Relaxed structures from a DFT study of F on O's site in HfZrO4 (P-1)

They can include metastable forms and reference structures, such as a clean host or a free molecule. Learned potentials proposed many of the starting structures, and made any amorphous part.

A periodic cell (FHf12O47Zr12, charge +1), relaxed in r2SCAN:
72
Lattice="-6.0065 5.1987 -5.2178 -6.0416 -5.2094 -5.2139 -3.3502 0.0228 10.493" pbc="T T T"
O -8.537 -0.859 -7.046
Zr -10.293 0.17 -6.649
Hf -7.395 -2.402 -6.313
Hf -7.356 2.802 -6.305
O -9.084 1.725 -6.047
O -10.924 -1.283 -5.292
O -6.299 -3.918 -5.103
O -11.395 1.264 -5.074
O -6.247 1.28 -5.105
O -8.119 -1.73 -4.416
O -8.098 3.453 -4.41
Hf -9.832 -2.825 -4.097
Hf -9.829 2.399 -4.119
Zr -6.944 -0.195 -3.691
Zr -12.057 -0.23 -3.646
O -8.664 0.883 -3.413
O -10.463 -1.361 -2.682
O -5.352 -1.327 -2.727
O -5.285 3.871 -2.709
O -5.741 -3.841 -2.508
O -10.961 1.361 -2.456
O -5.827 1.376 -2.488
O -7.642 -0.874 -1.774
O -2.511 -0.87 -1.785
O -7.61 4.329 -1.778
O -12.775 -0.878 -1.74
Zr -14.513 0.223 -1.456
Zr -9.368 0.228 -1.492
Zr -4.242 0.227 -1.511
Hf -6.467 -2.385 -1.072
Hf -6.464 2.808 -1.061
O -8.17 -3.481 -0.776
O -8.183 1.748 -0.776
O -3.06 1.756 -0.801
O -9.998 -1.29 -0.07
O -4.9 -1.28 -0.108
O -5.365 1.28 0.141
O -10.501 1.26 0.162
O -7.21 -1.745 0.827
O -7.206 3.465 0.838
O -12.343 -1.692 0.857
Hf -8.915 -2.84 1.118
Hf -8.928 2.403 1.125
Zr -6.027 -0.22 1.545
Zr -0.895 -0.225 1.524
Zr -11.036 -0.273 1.55
F -12.857 0.904 1.803
O -7.762 0.882 1.835
O -2.61 0.887 1.813
O -7.769 -4.33 1.85
O -9.552 -1.364 2.539
O -4.442 -1.35 2.518
O -9.563 3.85 2.547
O -10.087 -3.841 2.774
O -10.074 1.352 2.768
O -4.927 1.359 2.757
O -6.751 -0.874 3.477
Zr -3.348 0.22 3.73
Zr -8.457 0.257 3.754
Hf -5.585 -2.39 4.175
Hf -5.552 2.824 4.171
O -7.306 -3.468 4.498
O -7.272 1.762 4.47
O -4.023 -1.281 5.143
O -9.145 -1.265 5.159
O -9.127 3.945 5.167
O -4.461 1.284 5.37
O -6.342 -1.754 6.097
Hf -8.128 -2.694 6.309
Hf -8.027 2.421 6.365
Zr -5.141 -0.207 6.788
O -6.865 0.901 7.061

A periodic cell (FHf12O47Zr12, charge +1), relaxed in r2SCAN:
72
Lattice="-6.0065 5.1987 -5.2178 -6.0416 -5.2094 -5.2139 -3.3502 0.0228 10.493" pbc="T T T"
O -8.515 -0.874 -6.982
Zr -10.255 0.215 -6.721
Hf -7.331 -2.382 -6.286
Hf -7.342 2.8 -6.303
O -9.071 1.741 -6.017
O -10.91 -1.277 -5.298
O -6.263 -3.952 -5.116
O -11.397 1.271 -5.075
O -6.261 1.284 -5.097
O -8.095 -1.74 -4.384
O -8.098 3.46 -4.398
Hf -9.829 -2.799 -4.076
Hf -9.83 2.405 -4.129
Zr -12.047 -0.233 -3.657
Zr -6.979 -0.167 -3.719
O -8.661 0.87 -3.43
F -5.221 -1.331 -2.76
O -10.443 -1.351 -2.671
O -5.317 3.85 -2.707
O -5.812 -3.765 -2.493
O -5.803 1.331 -2.469
O -10.928 1.355 -2.459
O -7.552 -0.872 -1.792
O -2.503 -0.873 -1.777
O -7.611 4.342 -1.761
O -12.767 -0.889 -1.744
Zr -14.512 0.19 -1.48
Zr -9.355 0.21 -1.469
Zr -4.171 0.293 -1.453
Hf -6.446 2.818 -1.056
Hf -6.53 -2.442 -0.983
O -8.162 1.733 -0.782
O -3.019 1.769 -0.767
O -8.215 -3.475 -0.742
O -10.007 -1.284 -0.06
O -4.918 -1.274 -0.14
O -10.484 1.269 0.155
O -5.343 1.298 0.157
O -7.196 3.458 0.837
O -7.226 -1.761 0.873
O -12.334 -1.747 0.877
Hf -8.92 2.389 1.125
Hf -8.966 -2.829 1.164
Zr -6.03 -0.208 1.546
Zr -0.901 -0.223 1.53
Zr -11.135 -0.223 1.578
O -7.774 -4.338 1.836
O -12.884 0.847 1.836
O -7.754 0.875 1.834
O -2.62 0.884 1.82
O -4.439 -1.345 2.505
O -9.56 3.852 2.538
O -9.56 -1.356 2.571
O -10.087 -3.842 2.783
O -10.054 1.362 2.78
O -4.93 1.364 2.766
O -6.735 -0.87 3.475
Zr -3.358 0.211 3.732
Zr -8.461 0.233 3.763
Hf -5.559 -2.386 4.157
Hf -5.555 2.817 4.189
O -7.281 -3.484 4.45
O -7.278 1.747 4.48
O -4.006 -1.285 5.135
O -9.123 -1.26 5.2
O -9.12 3.927 5.165
O -4.479 1.274 5.383
O -6.329 -1.744 6.069
Hf -8.002 -2.874 6.285
Hf -8.027 2.411 6.37
Zr -5.144 -0.216 6.783
O -6.865 0.889 7.09

A periodic cell (FHf12O47Zr12, charge -1), relaxed in r2SCAN:
72
Lattice="-6.0065 5.1987 -5.2178 -6.0416 -5.2094 -5.2139 -3.3502 0.0228 10.493" pbc="T T T"
O -8.544 -0.882 -7.021
Zr -10.259 0.243 -6.728
Hf -7.385 -2.396 -6.298
Hf -7.337 2.816 -6.275
O -8.991 1.654 -5.934
O -10.935 -1.264 -5.323
O -6.301 -3.925 -5.118
O -11.389 1.291 -5.1
O -6.239 1.29 -5.109
O -8.152 -1.736 -4.424
O -8.103 3.456 -4.385
Hf -9.858 -2.813 -4.125
Hf -9.831 2.384 -4.106
Zr -12.059 -0.207 -3.679
Zr -6.956 -0.238 -3.694
O -8.687 0.925 -3.333
O -10.488 -1.351 -2.705
O -5.328 3.831 -2.717
O -5.896 -3.866 -2.509
O -5.82 1.348 -2.485
O -11.013 1.365 -2.464
F -4.23 -2.002 -2.273
O -7.712 -0.888 -1.752
O -7.625 4.332 -1.774
O -12.781 -0.857 -1.738
O -2.303 -0.702 -1.683
Zr -14.519 0.241 -1.463
Zr -9.38 0.246 -1.478
Zr -4.214 0.164 -1.514
Hf -6.485 -2.363 -1.125
Hf -6.443 2.811 -1.076
O -8.209 -3.445 -0.793
O -8.171 1.747 -0.764
O -3.098 1.788 -0.841
O -10.058 -1.271 -0.065
O -4.937 -1.253 -0.073
O -5.376 1.286 0.135
O -10.507 1.295 0.155
O -7.243 -1.714 0.825
O -7.197 3.47 0.836
O -12.348 -1.772 0.879
Hf -8.945 -2.788 1.114
Hf -8.924 2.402 1.119
Zr -6.042 -0.214 1.537
Zr -0.895 -0.212 1.518
Zr -11.182 -0.208 1.564
O -7.788 -4.316 1.823
O -12.93 0.843 1.821
O -7.767 0.897 1.84
O -2.651 0.87 1.781
O -4.456 -1.345 2.527
O -9.519 3.855 2.524
O -9.578 -1.326 2.553
O -10.071 -3.797 2.755
O -10.081 1.379 2.774
O -4.941 1.37 2.758
O -6.768 -0.864 3.458
Zr -3.343 0.235 3.722
Zr -8.493 0.246 3.755
Hf -5.595 -2.364 4.174
Hf -5.573 2.834 4.169
O -7.324 -3.436 4.464
O -7.28 1.753 4.458
O -3.992 -1.263 5.133
O -9.134 -1.251 5.196
O -9.104 3.94 5.174
O -4.476 1.286 5.37
O -6.308 -1.71 6.048
Hf -8.078 -2.762 6.368
Hf -8.04 2.381 6.375
Zr -5.111 -0.202 6.785
O -6.902 0.805 7.044

A periodic cell (FHf12O47Zr12, charge -3), relaxed in r2SCAN:
72
Lattice="-6.0065 5.1987 -5.2178 -6.0416 -5.2094 -5.2139 -3.3502 0.0228 10.493" pbc="T T T"
O -8.528 -0.858 -7.044
Zr -10.246 0.246 -6.722
Hf -7.411 -2.381 -6.284
Hf -7.328 2.806 -6.268
O -8.95 1.632 -5.906
O -10.955 -1.267 -5.33
O -6.34 -3.926 -5.118
O -11.366 1.283 -5.097
O -6.216 1.292 -5.126
O -8.194 -1.719 -4.456
O -8.09 3.446 -4.378
Hf -9.834 -2.812 -4.166
Hf -4.792 -2.758 -4.082
Hf -9.813 2.366 -4.093
Zr -12.051 -0.203 -3.681
Zr -6.833 -0.298 -3.585
O -8.69 0.892 -3.334
O -10.491 -1.356 -2.714
O -5.295 3.845 -2.721
O -5.884 -3.967 -2.484
O -11.036 1.382 -2.46
O -5.893 1.434 -2.52
F -4.259 -2.112 -2.188
O -7.633 4.321 -1.777
O -7.703 -0.87 -1.719
O -12.777 -0.845 -1.738
O -2.317 -0.73 -1.695
Zr -4.268 0.122 -1.536
Zr -9.373 0.246 -1.504
Zr -14.531 0.26 -1.463
Hf -6.433 -2.357 -1.209
Hf -6.436 2.812 -1.083
O -3.121 1.833 -0.881
O -8.19 -3.442 -0.809
O -8.165 1.749 -0.747
O -10.061 -1.271 -0.081
O -4.919 -1.277 -0.04
O -5.396 1.271 0.127
O -10.511 1.304 0.152
O -7.253 -1.691 0.821
O -7.211 3.491 0.844
O -12.347 -1.769 0.868
Hf -8.933 -2.772 1.097
Hf -8.922 2.399 1.121
Zr -6.036 -0.225 1.53
Zr -0.882 -0.219 1.519
Zr -11.195 -0.202 1.553
O -7.788 -4.305 1.817
O -12.925 0.853 1.822
O -7.757 0.913 1.85
O -2.648 0.861 1.773
O -9.576 -1.314 2.53
O -4.448 -1.35 2.542
O -9.493 3.854 2.539
O -10.075 -3.784 2.749
O -10.086 1.384 2.761
O -4.936 1.368 2.756
O -6.768 -0.862 3.459
Zr -3.339 0.248 3.72
Zr -8.508 0.246 3.765
Hf -5.618 -2.359 4.196
Hf -5.572 2.833 4.16
O -7.346 -3.428 4.464
O -7.262 1.749 4.457
O -4.006 -1.256 5.14
O -9.12 -1.25 5.166
O -9.098 3.949 5.177
O -4.467 1.294 5.36
O -6.343 -1.695 6.069
Hf -8.044 2.376 6.381
Zr -5.117 -0.197 6.802
O -6.898 0.82 7.04

A periodic cell (FHf12O47Zr12, charge -2, atomic moments summing to 0.7 μB), relaxed in r2SCAN:
72
Lattice="-6.0065 5.1987 -5.2178 -6.0416 -5.2094 -5.2139 -3.3502 0.0228 10.493" pbc="T T T"
O -8.532 -0.87 -7.033
Zr -10.247 0.244 -6.724
Hf -7.401 -2.389 -6.286
Hf -7.327 2.809 -6.267
O -8.963 1.638 -5.914
O -10.941 -1.262 -5.324
O -6.314 -3.927 -5.114
O -11.371 1.286 -5.093
O -6.22 1.287 -5.116
O -8.172 -1.726 -4.442
O -8.089 3.447 -4.377
Hf -9.837 -2.813 -4.15
Hf -4.757 -2.772 -4.102
Hf -9.811 2.368 -4.092
Zr -12.051 -0.206 -3.676
Zr -6.864 -0.28 -3.617
O -8.677 0.9 -3.329
O -10.487 -1.356 -2.707
O -5.305 3.845 -2.718
O -5.886 -3.922 -2.49
O -11.016 1.37 -2.457
O -5.854 1.411 -2.499
F -4.238 -2.07 -2.223
O -7.626 4.326 -1.772
O -12.774 -0.85 -1.734
O -7.7 -0.882 -1.723
O -2.308 -0.721 -1.69
Zr -4.25 0.128 -1.533
Zr -14.519 0.249 -1.46
Zr -9.366 0.247 -1.487
Hf -6.453 -2.364 -1.158
Hf -6.432 2.816 -1.075
O -3.109 1.81 -0.864
O -8.194 -3.446 -0.797
O -8.164 1.751 -0.752
O -10.054 -1.272 -0.071
O -4.924 -1.271 -0.049
O -5.385 1.277 0.133
O -10.503 1.299 0.156
O -7.24 -1.708 0.826
O -7.199 3.48 0.846
O -12.341 -1.77 0.875
Hf -8.934 -2.781 1.109
Hf -8.917 2.4 1.124
Zr -6.032 -0.219 1.536
Zr -0.885 -0.217 1.521
Zr -11.183 -0.205 1.56
O -7.781 -4.31 1.825
O -12.923 0.848 1.822
O -7.758 0.9 1.846
O -2.644 0.865 1.78
O -4.446 -1.351 2.539
O -9.573 -1.321 2.544
O -9.502 3.856 2.534
O -10.068 -3.794 2.755
O -10.079 1.382 2.769
O -4.934 1.366 2.76
O -6.761 -0.863 3.463
Zr -3.337 0.241 3.723
Zr -8.494 0.245 3.763
Hf -5.601 -2.363 4.188
Hf -5.567 2.832 4.166
O -7.331 -3.431 4.468
O -7.268 1.753 4.456
O -3.995 -1.26 5.142
O -9.119 -1.251 5.18
O -9.096 3.945 5.177
O -4.467 1.29 5.368
O -6.319 -1.706 6.064
Hf -8.038 2.381 6.379
Zr -5.113 -0.198 6.797
O -6.895 0.814 7.039

A periodic cell (FHf12O47Zr12, charge +1), relaxed in r2SCAN:
72
Lattice="-6.0065 5.1987 -5.2178 -6.0416 -5.2094 -5.2139 -3.3502 0.0228 10.493" pbc="T T T"
O -8.52 -0.871 -6.995
Zr -10.259 0.212 -6.722
Hf -7.342 -2.383 -6.296
Hf -7.361 2.816 -6.308
O -9.073 1.74 -5.992
O -10.933 -1.282 -5.312
O -6.27 -3.924 -5.102
O -11.375 1.313 -5.075
O -6.269 1.279 -5.1
O -8.104 -1.748 -4.389
O -8.109 3.463 -4.405
Hf -9.837 -2.813 -4.116
Hf -9.758 2.311 -4.062
Zr -12.053 -0.221 -3.667
Zr -6.892 -0.243 -3.679
O -8.623 0.851 -3.38
O -10.462 -1.361 -2.689
O -5.317 -1.365 -2.68
O -5.321 3.861 -2.72
O -5.856 -3.864 -2.486
O -5.817 1.378 -2.506
O -10.934 1.341 -2.444
O -12.773 -0.864 -1.756
O -7.63 -0.886 -1.763
O -2.519 -0.867 -1.806
O -7.64 4.321 -1.78
Zr -4.19 0.303 -1.594
Zr -14.502 0.239 -1.472
Zr -9.368 0.206 -1.457
Hf -6.541 -2.451 -1.095
Hf -6.467 2.821 -1.067
O -8.215 -3.463 -0.797
O -8.174 1.734 -0.766
O -3.035 1.776 -0.812
O -10.021 -1.277 -0.06
F -4.834 -1.289 -0.131
O -5.345 1.221 0.115
O -10.502 1.286 0.162
O -12.359 -1.709 0.849
O -7.156 -1.739 0.809
O -7.203 3.464 0.833
Hf -8.939 -2.796 1.134
Hf -8.94 2.413 1.12
Zr -0.902 -0.214 1.517
Zr -11.161 -0.204 1.576
Zr -6.086 -0.166 1.606
O -7.766 -4.306 1.823
O -2.636 0.88 1.8
O -12.888 0.899 1.864
O -7.778 0.9 1.852
O -4.468 -1.356 2.469
O -9.556 -1.335 2.549
O -9.563 3.876 2.527
O -10.075 -3.82 2.769
O -10.074 1.385 2.778
O -4.948 1.367 2.751
O -6.756 -0.842 3.492
Zr -3.371 0.209 3.705
Zr -8.506 0.256 3.779
Hf -5.59 -2.386 4.164
Hf -5.565 2.835 4.174
O -7.303 -3.444 4.464
O -7.292 1.77 4.457
O -4.013 -1.275 5.118
O -9.136 3.948 5.148
O -9.13 -1.254 5.181
O -4.459 1.294 5.367
O -6.324 -1.718 6.069
Hf -8.052 2.446 6.338
Hf -8.042 -2.796 6.369
Zr -5.117 -0.203 6.758
O -6.847 0.935 7.048

A periodic cell (FHf12O47Zr12, charge -1), relaxed in r2SCAN:
72
Lattice="-6.0065 5.1987 -5.2178 -6.0416 -5.2094 -5.2139 -3.3502 0.0228 10.493" pbc="T T T"
O -8.53 -0.842 -6.993
Zr -10.26 0.277 -6.7
Hf -7.392 -2.392 -6.3
Hf -7.32 2.816 -6.292
O -9.044 1.773 -5.977
O -10.94 -1.183 -5.302
O -6.285 -3.934 -5.101
O -6.235 1.242 -5.122
O -11.342 1.426 -5.055
O -8.103 -1.741 -4.413
O -7.905 3.323 -4.284
Hf -9.82 -2.819 -4.103
Hf -9.713 2.35 -4.02
Zr -12.05 -0.19 -3.676
Zr -6.893 -0.236 -3.694
O -8.647 0.817 -3.403
O -10.488 -1.351 -2.701
O -5.318 -1.378 -2.684
O -5.293 3.851 -2.698
O -5.84 -3.848 -2.475
O -5.882 1.369 -2.506
O -10.945 1.338 -2.442
O -7.752 -0.938 -1.853
O -12.767 -0.86 -1.76
O -2.49 -0.882 -1.785
O -7.616 4.371 -1.74
Zr -14.507 0.228 -1.469
Zr -9.388 0.21 -1.467
Zr -4.321 0.217 -1.496
Hf -6.553 -2.316 -1.055
Hf -6.45 2.837 -1.061
O -8.265 -3.447 -0.767
O -8.193 1.764 -0.807
O -3.067 1.783 -0.813
O -10.041 -1.279 -0.069
O -5.347 1.401 0.127
F -4.099 -1.003 0.231
O -10.504 1.284 0.168
O -7.203 3.475 0.84
O -7.208 -1.823 0.886
O -12.362 -1.728 0.86
Hf -8.959 -2.821 1.128
Hf -8.929 2.405 1.118
Zr -6.042 -0.203 1.411
Zr -11.17 -0.208 1.571
Zr -0.875 -0.214 1.55
O -7.792 -4.338 1.823
O -7.768 0.871 1.788
O -2.614 0.87 1.807
O -12.879 0.916 1.87
O -9.595 -1.34 2.538
O -9.546 3.863 2.535
O -4.465 -1.383 2.561
O -4.922 1.37 2.744
O -10.089 -3.831 2.776
O -10.056 1.383 2.774
O -6.79 -0.905 3.445
Zr -8.46 0.217 3.731
Zr -3.379 0.225 3.729
Hf -5.601 -2.36 4.166
Hf -5.568 2.819 4.159
O -7.294 1.768 4.432
O -7.302 -3.475 4.472
O -9.135 -1.276 5.169
O -4.024 -1.267 5.156
O -9.085 3.953 5.15
O -4.527 1.283 5.378
O -6.351 -1.719 6.066
Hf -8.065 -2.806 6.36
Hf -8.049 2.407 6.356
Zr -5.169 -0.209 6.801
O -6.918 0.878 7.051

A periodic cell (FHf24O95Zr24, charge +1), relaxed in r2SCAN:
144
Lattice="4.2063 -10.4216 -5.2528 -4.2767 -10.3946 5.2606 -6.9153 -0.0147 -10.4522" pbc="T T T"
Zr -3.605 -10.656 -14.186
O -2.4 -9.064 -12.998
O -4.303 -11.291 -12.26
O -4.312 -6.094 -12.257
Zr -0.949 -10.254 -11.926
Hf -3.166 -12.825 -11.551
Hf -3.138 -7.607 -11.56
O -4.881 -13.883 -11.268
O -4.844 -8.689 -11.269
O -6.736 -16.908 -10.562
O -6.716 -11.702 -10.565
O -1.589 -11.709 -10.569
O -6.698 -6.494 -10.565
O -6.683 -1.286 -10.566
O -2.054 -9.16 -10.35
O -3.886 -6.959 -9.663
O -3.933 -17.398 -9.624
O -3.907 -12.169 -9.649
Hf -5.721 -18.339 -9.413
Hf -5.634 -13.233 -9.362
Hf -5.609 -8.025 -9.367
Hf -0.482 -8.034 -9.391
Hf -5.585 -2.819 -9.367
Zr -2.732 -15.852 -8.936
Zr -7.893 -15.819 -8.919
Zr -7.847 -10.641 -8.928
Zr -2.723 -10.649 -8.925
Zr -7.824 -5.436 -8.926
Zr -2.695 -5.441 -8.947
O -4.468 -14.758 -8.665
O 0.681 -9.552 -8.692
O -4.445 -9.543 -8.657
O -4.418 -4.328 -8.657
O -6.303 -16.949 -7.956
O -1.131 -11.787 -7.965
O -1.113 -6.577 -7.975
O -6.195 -1.342 -7.95
O -6.26 -11.769 -7.944
O -6.243 -6.565 -7.949
O -6.77 -14.253 -7.716
O -1.635 -14.28 -7.732
O -6.75 -9.056 -7.712
O -1.619 -9.065 -7.735
O -6.727 -3.844 -7.716
O -3.456 -16.499 -7.021
O -8.57 -11.293 -7.012
O -3.432 -11.296 -7.015
O 1.695 -11.296 -7.048
O -8.554 -6.092 -6.995
O -3.418 -6.087 -7.026
Zr -0.036 -10.2 -6.761
Zr -5.183 -15.394 -6.739
Zr -5.159 -10.19 -6.746
Zr -5.148 -4.993 -6.74
Hf -2.287 -18.017 -6.318
Hf -7.399 -12.799 -6.303
Hf -2.257 -12.812 -6.316
Hf -7.385 -7.606 -6.297
Hf -2.248 -7.602 -6.32
O -4.019 -19.098 -6.064
O 1.157 -8.679 -6.054
O -9.11 -13.869 -5.996
O -3.977 -13.889 -6.03
O -9.101 -8.691 -5.974
O -3.976 -8.669 -6.032
O -3.958 -3.467 -6.032
O -0.678 -6.489 -5.35
O -5.847 -16.902 -5.338
O -0.714 -16.903 -5.347
O -5.801 -11.708 -5.326
O -0.692 -11.696 -5.348
O -5.829 -6.497 -5.326
O -6.305 -14.339 -5.098
O -1.171 -14.345 -5.117
O -6.291 -9.157 -5.094
O -1.159 -9.137 -5.117
O -6.274 -3.931 -5.098
O -1.148 -3.927 -5.122
O -3.037 -17.371 -4.424
O -3.006 -12.164 -4.414
O 2.12 -12.154 -4.435
O -8.148 -12.098 -4.405
O -3.001 -6.949 -4.418
O 2.134 -6.948 -4.445
O -2.996 -1.736 -4.433
Hf -4.711 -13.258 -4.136
Hf 0.395 -13.229 -4.149
Hf -4.714 -8.02 -4.13
Hf 0.411 -8.025 -4.149
Hf -4.7 -2.834 -4.12
Zr -1.835 -15.848 -3.712
Zr -6.829 -10.693 -3.704
Zr -1.818 -10.636 -3.709
Zr -1.8 -5.431 -3.708
F -8.646 -9.516 -3.45
O -3.567 -14.76 -3.425
O 1.57 -14.739 -3.438
O -3.559 -9.542 -3.424
O 1.598 -9.526 -3.439
O -3.532 -4.335 -3.423
O -0.253 -16.972 -2.729
O -5.346 -11.782 -2.718
O -0.23 -11.766 -2.733
O -5.356 -6.573 -2.71
O -0.214 -6.561 -2.733
O -0.764 -19.461 -2.499
O -5.873 -14.254 -2.477
O -0.744 -14.257 -2.503
O -5.868 -9.07 -2.483
O -0.717 -9.054 -2.499
O -0.71 -3.848 -2.498
O -2.564 -16.489 -1.791
O -7.679 -11.264 -1.809
O -2.538 -11.28 -1.787
O -2.522 -6.081 -1.789
Zr -4.294 -15.387 -1.498
Zr 0.841 -15.381 -1.536
Zr -4.255 -10.175 -1.489
Zr 0.863 -10.188 -1.523
Zr -4.251 -4.985 -1.5
Zr 0.873 -4.976 -1.516
Hf -1.415 -18.006 -1.093
Hf -6.518 -12.796 -1.057
Hf -1.375 -12.795 -1.083
Hf -1.35 -7.59 -1.083
Hf -1.341 -2.386 -1.086
O -3.096 -13.87 -0.794
O -3.07 -8.663 -0.791
O -3.058 -3.461 -0.794
O -4.946 -11.679 -0.099
O -0.315 -19.527 0.119
O -0.284 -14.335 0.113
O -5.397 -9.122 0.135
O -0.255 -9.125 0.116
O -0.241 -3.917 0.121
O -2.129 -12.14 0.814
O -2.106 -6.935 0.818
Hf -3.854 -13.207 1.103
Hf -3.827 -8.01 1.106
Zr -6.066 -10.619 1.546
O -2.688 -14.715 1.824
O -2.655 -9.516 1.819
O -4.48 -11.752 2.521
Zr -3.386 -10.178 3.727

A periodic cell (FHf12O47Zr12, charge +1), relaxed in HSE06:
72
Lattice="-6.0065 5.1987 -5.2178 -6.0416 -5.2094 -5.2139 -3.3502 0.0228 10.493" pbc="T T T"
O -8.551 -0.861 -7.065
Zr -10.29 0.17 -6.649
Hf -7.396 -2.401 -6.311
Hf -7.354 2.808 -6.303
O -9.085 1.713 -6.044
O -10.926 -1.274 -5.297
O -6.294 -3.927 -5.1
O -11.392 1.255 -5.073
O -6.246 1.269 -5.103
O -8.117 -1.716 -4.422
O -8.095 3.466 -4.412
Hf -9.831 -2.827 -4.097
Hf -9.828 2.397 -4.119
Zr -6.944 -0.194 -3.69
Zr -12.059 -0.227 -3.644
O -8.649 0.885 -3.395
O -10.476 -1.35 -2.685
O -5.364 -1.315 -2.73
O -5.297 3.884 -2.712
O -5.726 -3.851 -2.504
O -10.949 1.35 -2.453
O -5.815 1.366 -2.484
O -12.79 -0.881 -1.757
O -7.659 -0.876 -1.791
O -2.526 -0.873 -1.802
O -7.623 4.326 -1.796
Zr -14.511 0.22 -1.459
Zr -9.369 0.225 -1.491
Zr -4.241 0.225 -1.51
Hf -6.469 -2.382 -1.073
Hf -6.467 2.808 -1.059
O -8.173 -3.494 -0.771
O -8.187 1.735 -0.771
O -3.064 1.744 -0.798
O -10.004 -1.281 -0.07
O -4.903 -1.273 -0.11
O -5.363 1.272 0.143
O -10.498 1.251 0.167
O -7.207 -1.732 0.823
O -7.203 3.479 0.832
O -12.341 -1.679 0.853
Hf -8.915 -2.843 1.118
Hf -8.925 2.401 1.127
Zr -11.036 -0.274 1.549
Zr -6.029 -0.217 1.545
Zr -0.9 -0.223 1.522
F -12.837 0.906 1.817
O -2.595 0.89 1.831
O -7.755 -4.326 1.867
O -7.747 0.884 1.853
O -9.566 -1.352 2.536
O -4.455 -1.339 2.515
O -9.575 3.86 2.544
O -10.074 -3.851 2.779
O -10.065 1.34 2.771
O -4.914 1.347 2.76
O -6.766 -0.877 3.46
Zr -3.346 0.218 3.729
Zr -8.455 0.257 3.752
Hf -5.587 -2.389 4.176
Hf -5.553 2.825 4.17
O -7.309 -3.483 4.504
O -7.275 1.748 4.475
O -4.025 -1.273 5.14
O -9.145 -1.256 5.154
O -9.127 3.956 5.167
O -4.46 1.275 5.372
O -6.338 -1.742 6.094
Hf -8.129 -2.696 6.309
Hf -8.027 2.417 6.364
Zr -5.14 -0.205 6.79
O -6.85 0.903 7.079

A periodic cell (FHf12O47Zr12, net moment 1 μB), relaxed in HSE06:
72
Lattice="-6.0065 5.1987 -5.2178 -6.0416 -5.2094 -5.2139 -3.3502 0.0228 10.493" pbc="T T T"
O -8.532 -0.857 -7.036
Zr -10.287 0.17 -6.661
Hf -7.378 -2.395 -6.317
Hf -7.348 2.807 -6.314
O -9.088 1.715 -6.052
O -10.926 -1.272 -5.305
O -6.289 -3.929 -5.097
O -11.39 1.254 -5.081
O -6.263 1.265 -5.107
O -8.114 -1.718 -4.415
O -8.095 3.466 -4.412
Hf -9.827 -2.822 -4.097
Hf -9.825 2.394 -4.122
Zr -12.073 -0.221 -3.652
Zr -6.941 -0.194 -3.682
O -8.652 0.885 -3.399
O -10.488 -1.342 -2.7
O -5.362 -1.322 -2.713
O -5.296 3.882 -2.718
O -5.739 -3.849 -2.5
O -10.962 1.353 -2.47
O -5.817 1.36 -2.479
O -12.796 -0.87 -1.769
O -7.66 -0.875 -1.787
O -2.524 -0.871 -1.796
O -7.62 4.326 -1.796
Zr -14.511 0.231 -1.467
Zr -9.382 0.226 -1.486
Zr -4.237 0.227 -1.509
Hf -6.48 -2.38 -1.063
Hf -6.465 2.806 -1.063
O -8.177 -3.496 -0.768
O -8.171 1.731 -0.776
O -3.061 1.746 -0.8
O -9.987 -1.29 -0.103
O -4.902 -1.271 -0.104
O -10.485 1.265 0.131
O -5.357 1.273 0.146
O -12.379 -1.706 0.812
O -7.21 -1.728 0.827
O -7.203 3.477 0.828
Hf -8.957 -2.813 1.133
Hf -8.935 2.392 1.12
Zr -0.896 -0.227 1.523
Zr -11.01 -0.303 1.586
Zr -6.031 -0.221 1.562
F -12.873 0.873 1.806
O -7.747 0.879 1.838
O -2.591 0.892 1.828
O -7.77 -4.316 1.86
O -4.435 -1.345 2.514
O -9.572 3.874 2.536
O -9.428 -1.372 2.629
O -10.091 -3.868 2.781
O -10.06 1.382 2.76
O -4.903 1.352 2.757
O -6.724 -0.85 3.478
Zr -8.485 0.243 3.733
Zr -3.345 0.226 3.732
Hf -5.58 -2.393 4.178
Hf -5.574 2.829 4.176
O -7.312 -3.469 4.499
O -7.282 1.745 4.458
O -4.02 -1.264 5.14
O -9.141 -1.257 5.195
O -9.141 3.957 5.154
O -4.472 1.274 5.371
O -6.324 -1.762 6.11
Hf -8.121 -2.702 6.321
Hf -8.011 2.416 6.34
Zr -5.142 -0.204 6.788
O -6.864 0.882 7.074

A periodic cell (FHf12O47Zr12, charge +1), relaxed in DD-RSH-CAM:
72
Lattice="-6.0065 5.1987 -5.2178 -6.0416 -5.2094 -5.2139 -3.3502 0.0228 10.493" pbc="T T T"
O -8.567 -0.88 -7.088
Zr -10.286 0.169 -6.649
Hf -7.4 -2.4 -6.312
Hf -7.356 2.809 -6.303
O -9.071 1.69 -6.022
O -10.939 -1.275 -5.309
O -6.284 -3.924 -5.091
O -11.378 1.257 -5.065
O -6.234 1.27 -5.094
O -8.132 -1.692 -4.447
O -8.11 3.487 -4.436
Hf -9.826 -2.826 -4.096
Hf -9.823 2.397 -4.117
Zr -6.95 -0.195 -3.691
Zr -12.066 -0.228 -3.645
O -8.631 0.909 -3.37
O -10.492 -1.346 -2.694
O -5.378 -1.314 -2.739
O -5.314 3.888 -2.72
O -5.709 -3.852 -2.495
O -5.799 1.362 -2.475
O -10.933 1.346 -2.444
O -12.807 -0.906 -1.782
O -7.676 -0.899 -1.816
O -2.543 -0.898 -1.827
O -7.641 4.301 -1.821
Zr -14.503 0.22 -1.457
Zr -9.363 0.224 -1.49
Zr -4.235 0.225 -1.509
Hf -6.475 -2.38 -1.073
Hf -6.473 2.808 -1.061
O -3.048 1.721 -0.774
O -8.158 -3.517 -0.747
O -8.173 1.71 -0.747
O -10.019 -1.283 -0.077
O -4.914 -1.276 -0.119
O -10.484 1.254 0.178
O -5.35 1.274 0.153
O -12.355 -1.658 0.829
O -7.222 -1.709 0.8
O -7.217 3.503 0.807
Hf -8.91 -2.843 1.118
Hf -8.92 2.402 1.128
Zr -11.047 -0.274 1.544
Zr -6.036 -0.217 1.545
Zr -0.906 -0.224 1.521
F -12.819 0.935 1.846
O -7.737 -4.3 1.893
O -7.73 0.908 1.878
O -2.577 0.914 1.855
O -9.585 -1.348 2.524
O -4.471 -1.336 2.505
O -9.59 3.863 2.535
O -10.058 -3.854 2.788
O -10.05 1.336 2.779
O -4.898 1.344 2.769
O -6.783 -0.9 3.435
Zr -3.339 0.218 3.729
Zr -8.449 0.256 3.754
Hf -5.592 -2.39 4.174
Hf -5.559 2.825 4.169
O -7.295 -3.505 4.53
O -7.261 1.724 4.499
O -9.154 -1.263 5.146
O -4.038 -1.276 5.13
O -9.138 3.954 5.158
O -4.446 1.276 5.382
O -6.353 -1.717 6.069
Hf -8.126 -2.697 6.307
Hf -8.023 2.417 6.365
Zr -5.145 -0.204 6.79
O -6.833 0.926 7.104
